Relaxed structures: La2HfZrN2O4

In La2HfZrN2O4, every La atom was replaced by Sc, Y or Lu. Each began in the structure of La2HfZrN2O4, and the atoms and the lattice relaxed within its symmetry.

Sc2HfZrN2O4 (C2), unstable to distortion according to a learned potential, relaxed in PBEsol:
{"group": "C2", "cell": {"a": 9.644, "b": 5.673, "c": 5.358, "beta": 123.71}, "sites": [["Hf", "2a", 0, 0.9852, 0], ["N", "4c", 0.0968, 0.7482, 0.8492], ["O", "4c", 0.0837, 0.2477, 0.8335], ["O", "4c", 0.2474, 0.0071, 0.4198], ["Sc", "4c", 0.2498, 0.4962, 0.1943], ["Zr", "2b", 0, 0.5164, 0.5]]}

Y2HfZrN2O4 (C2), unstable to distortion according to a learned potential, relaxed in PBEsol:
{"group": "C2", "cell": {"a": 9.81, "b": 5.735, "c": 5.626, "beta": 124.95}, "sites": [["Hf", "2b", 0, 0.0158, 0.5], ["N", "4c", 0.0801, 0.2563, 0.8233], ["O", "4c", 0.0737, 0.7566, 0.8298], ["O", "4c", 0.2465, 0.9705, 0.6091], ["Y", "4c", 0.249, 0.5163, 0.7857], ["Zr", "2a", 0, 0.4848, 0]]}

Lu2HfZrN2O4 (C2), relaxed in PBEsol:
{"group": "C2", "cell": {"a": 9.761, "b": 5.7, "c": 5.536, "beta": 124.41}, "sites": [["Hf", "2b", 0, 0.0156, 0.5], ["Lu", "4c", 0.2492, 0.5195, 0.7919], ["N", "4c", 0.0856, 0.2587, 0.8263], ["O", "4c", 0.0784, 0.7592, 0.8374], ["O", "4c", 0.2457, 0.9628, 0.5978], ["Zr", "2a", 0, 0.4839, 0]]}

Lu2HfZrN2O4 (C2), relaxed in r2SCAN+D3(BJ):
{"group": "C2", "cell": {"a": 9.784, "b": 5.711, "c": 5.541, "beta": 124.38}, "sites": [["Hf", "2b", 0, 0.016, 0.5], ["Lu", "4c", 0.2491, 0.5184, 0.7917], ["N", "4c", 0.0851, 0.2578, 0.8265], ["O", "4c", 0.0777, 0.7585, 0.8353], ["O", "4c", 0.2455, 0.9654, 0.5974], ["Zr", "2a", 0, 0.4838, 0]]}

Y2HfZrN2O4 (C2), held on the lattice of La2HfZrN2O4, relaxed in r2SCAN:
{"group": "C2", "cell": {"a": 10.027, "b": 5.878, "c": 5.87, "beta": 125.72}, "sites": [["Hf", "2a", 0, 0.9835, 0], ["N", "4c", 0.0762, 0.7496, 0.8273], ["O", "4c", 0.0736, 0.2481, 0.8259], ["O", "4c", 0.2478, 0.0019, 0.3844], ["Y", "4c", 0.2495, 0.499, 0.2083], ["Zr", "2b", 0, 0.5194, 0.5]]}

Y2HfZrN2O4 (C2), held on the lattice of La2HfZrN2O4, relaxed in PBEsol:
{"group": "C2", "cell": {"a": 9.963, "b": 5.838, "c": 5.842, "beta": 125.77}, "sites": [["Hf", "2a", 0, 0.9836, 0], ["N", "4c", 0.0773, 0.7492, 0.8285], ["O", "4c", 0.0744, 0.2483, 0.8259], ["O", "4c", 0.2481, 0.0034, 0.3858], ["Y", "4c", 0.2495, 0.4981, 0.2079], ["Zr", "2b", 0, 0.5184, 0.5]]}
